Relaxed structures: F-43m CdSe(111)A on R-3m Bi2Te2S(0001)

4 cells of CdSe(111)A on 4 of Bi2Te2S(0001), with [1-10] along [1-210]; the film is strained by −1.4% and −1.4% in the plane and +1.3% along its normal. The learned potential PET-MAD placed the film on the substrate, for up to three pairs of terminations. DFT then relaxed up to 6 Å on each side of the interface, with the rest of the substrate held and the rest of the film rigid, and the same atoms of each slab alone.

The strained slab of F-43m CdSe(111)A alone (28 Cd and 28 Se atoms), relaxed in r2SCAN+rVV10:
56
Lattice="8.5184 0 0 -4.2592 7.3771 0 0 0 35.84" pbc="T T F"
Cd 0.046 2.265 6.633
Cd -2.232 6.25 6.633
Cd 2.361 6.267 6.632
Se 2.433 1.382 6.681
Se 6.167 1.398 6.683
Se 4.319 4.641 6.677
Se 0.065 4.924 6.706
Cd 2.209 1.248 9.325
Cd 6.416 1.25 9.325
Cd 4.318 4.888 9.321
Cd 0.061 4.922 9.379
Se 0.051 0.003 10.251
Se 4.311 0.003 10.3
Se -2.071 3.696 10.3
Se 2.185 3.693 10.3
Cd -2.072 3.687 12.925
Cd 2.187 3.687 12.925
Cd -4.202 7.376 12.925
Cd 0.057 7.376 12.925
Se 0.057 2.458 13.858
Se 4.316 2.458 13.858
Se -2.073 6.146 13.858
Se 2.187 6.146 13.858
Cd 0.057 2.458 16.5
Cd 4.316 2.458 16.5
Cd -2.072 6.146 16.5
Cd 2.187 6.146 16.5
Se 2.187 1.228 17.433
Se 6.446 1.228 17.433
Se 0.057 4.917 17.433
Se 4.316 4.917 17.433
Cd 2.187 1.228 20.075
Cd 6.446 1.228 20.075
Cd 0.057 4.917 20.075
Cd 4.316 4.917 20.075
Se -2.073 3.687 21.008
Se 2.187 3.687 21.008
Se -4.202 7.376 21.008
Se 0.057 7.376 21.008
Cd -2.072 3.687 23.649
Cd 2.187 3.687 23.649
Cd -4.202 7.376 23.649
Cd 0.057 7.376 23.649
Se 4.315 2.462 24.524
Se -2.077 6.145 24.523
Se 2.192 6.145 24.524
Se 0.058 2.457 24.693
Cd 4.311 2.656 27.139
Cd -2.218 6.038 27.14
Cd 2.377 6.063 27.138
Cd 0.066 2.458 27.394
Se 2.268 1.181 28.165
Se 6.376 1.193 28.165
Se 0.081 5.002 28.157
Se 4.329 4.919 28.368
Cd 4.325 0 29.214

The interface (24 Bi, 28 Cd, 12 S, 28 Se and 24 Te atoms), relaxed in r2SCAN+rVV10:
116
Lattice="8.5184 0 0 -4.2592 7.3771 0 0 0 67.2" pbc="T T F"
Te 0.006 0.003 6.787
Te 4.265 0.003 6.787
Te -2.124 3.692 6.787
Te 2.136 3.692 6.787
Bi 2.135 1.235 8.559
Bi 6.394 1.235 8.559
Bi 0.005 4.924 8.559
Bi 4.264 4.924 8.559
S 0.005 2.462 10.302
S 4.264 2.462 10.302
S -2.125 6.15 10.302
S 2.134 6.15 10.302
Bi 0 0 12.026
Bi 4.259 0 12.026
Bi -2.13 3.689 12.026
Bi 2.13 3.689 12.026
Te 2.13 1.23 13.803
Te 6.389 1.23 13.803
Te 0 4.918 13.803
Te 4.259 4.918 13.803
Te 0 2.459 16.982
Te 4.259 2.459 16.982
Te -2.13 6.148 16.982
Te 2.13 6.148 16.982
Bi 0 0 18.76
Bi 4.259 0 18.76
Bi -2.13 3.689 18.76
Bi 2.13 3.689 18.76
S 2.13 1.23 20.49
S 6.389 1.23 20.49
S 0 4.918 20.49
S 4.259 4.918 20.49
Bi 0 2.459 22.22
Bi 4.259 2.459 22.22
Bi -2.13 6.148 22.22
Bi 2.13 6.148 22.22
Te 0 0 23.997
Te 4.259 0 23.997
Te -2.13 3.689 23.997
Te 2.13 3.689 23.997
Te 2.13 1.23 27.176
Te 6.389 1.23 27.176
Te 0 4.918 27.176
Te 4.259 4.918 27.176
Bi 0 2.459 28.953
Bi 4.259 2.459 28.953
Bi -2.13 6.148 28.953
Bi 2.13 6.148 28.953
S 6.38 3.691 30.735
S 2.122 3.787 30.662
S 0.079 7.329 30.657
S 4.166 7.329 30.663
Bi 2.126 1.225 32.322
Bi 6.385 1.202 32.429
Bi 0.016 4.925 32.429
Bi 4.238 4.924 32.433
Te 0.08 2.408 34.141
Te 4.159 2.405 34.145
Te -2.138 6.251 34.146
Te 2.119 6.148 34.266
Se 6.377 3.685 36.286
Cd -0.157 2.538 37.726
Cd 4.397 2.533 37.724
Cd -2.136 5.973 37.724
Se 2.119 1.223 38.415
Cd 2.135 6.131 38.624
Se 6.379 1.247 38.977
Se -0.032 4.9 38.979
Se 4.29 4.888 38.994
Cd 2.128 1.211 41.271
Cd 6.386 1.21 41.582
Cd -0.001 4.901 41.583
Cd 4.253 4.902 41.594
Se 2.125 3.672 42.436
Se 6.384 3.672 42.436
Se -0.005 7.361 42.436
Se 4.254 7.361 42.436
Cd 2.125 3.672 45.078
Cd 6.384 3.672 45.078
Cd -0.005 7.36 45.078
Cd 4.254 7.36 45.078
Se -0.005 2.442 46.011
Se 4.254 2.442 46.011
Se -2.135 6.131 46.011
Se 2.125 6.131 46.011
Cd -0.005 2.442 48.653
Cd 4.254 2.442 48.653
Cd -2.135 6.131 48.653
Cd 2.125 6.131 48.653
Se 2.125 1.213 49.586
Se 6.384 1.213 49.586
Se -0.005 4.902 49.586
Se 4.254 4.902 49.586
Cd 2.125 1.213 52.228
Cd 6.384 1.213 52.228
Cd -0.005 4.901 52.228
Cd 4.254 4.901 52.228
Se 2.125 3.672 53.16
Se 6.384 3.672 53.16
Se -0.005 7.361 53.16
Se 4.254 7.361 53.16
Cd 0 0 55.801
Cd -2.114 3.67 55.801
Cd 2.12 3.669 55.802
Cd 0.002 7.366 55.795
Se 0.002 2.446 56.699
Se 4.262 2.46 56.746
Se -2.139 6.13 56.742
Se 2.14 6.129 56.745
Cd 4.266 1.977 59.337
Cd 0.011 2.45 59.348
Cd -1.709 6.373 59.33
Cd 1.73 6.372 59.337
Se 2.084 1.247 60.462
Se 6.453 1.251 60.461
Se 0.007 4.846 60.465

The strained slab of F-43m CdSe(111)A alone (28 Cd and 28 Se atoms), relaxed in r2SCAN+rVV10:
56
Lattice="8.5184 0 0 -4.2592 7.3771 0 0 0 38.4" pbc="T T F"
Se 6.387 3.678 7.014
Cd -0.212 2.57 8.608
Cd 4.464 2.571 8.611
Cd -2.128 5.897 8.607
Se 2.127 1.217 9.266
Cd 2.13 6.141 9.701
Se 6.385 1.268 9.921
Se -0.038 4.888 9.918
Se 4.297 4.888 9.92
Cd 2.124 1.208 12.127
Cd 6.384 1.21 12.527
Cd -0.007 4.895 12.525
Cd 4.255 4.896 12.526
Se 2.124 3.668 13.358
Se 6.383 3.668 13.358
Se -0.006 7.356 13.358
Se 4.253 7.356 13.358
Cd 2.124 3.668 15.999
Cd 6.383 3.668 15.999
Cd -0.006 7.356 15.999
Cd 4.253 7.356 15.999
Se -0.006 2.438 16.932
Se 4.253 2.438 16.932
Se -2.135 6.127 16.932
Se 2.124 6.127 16.932
Cd -0.006 2.438 19.574
Cd 4.254 2.438 19.574
Cd -2.135 6.127 19.574
Cd 2.124 6.127 19.574
Se 2.124 1.209 20.507
Se 6.383 1.209 20.507
Se -0.006 4.898 20.507
Se 4.253 4.898 20.507
Cd 2.124 1.209 23.149
Cd 6.383 1.209 23.149
Cd -0.006 4.897 23.149
Cd 4.253 4.897 23.149
Se 2.124 3.668 24.082
Se 6.383 3.668 24.082
Se -0.006 7.356 24.082
Se 4.253 7.356 24.082
Cd -2.115 3.666 26.722
Cd 2.119 3.665 26.723
Cd 0.001 7.362 26.716
Cd 4.258 7.374 26.722
Se 0.002 2.442 27.62
Se 4.261 2.456 27.668
Se -2.139 6.126 27.664
Se 2.139 6.125 27.666
Cd 4.266 1.973 30.258
Cd 0.01 2.446 30.269
Cd -1.71 6.369 30.251
Cd 1.73 6.368 30.259
Se 2.083 1.243 31.384
Se 6.452 1.247 31.382
Se 0.007 4.842 31.386
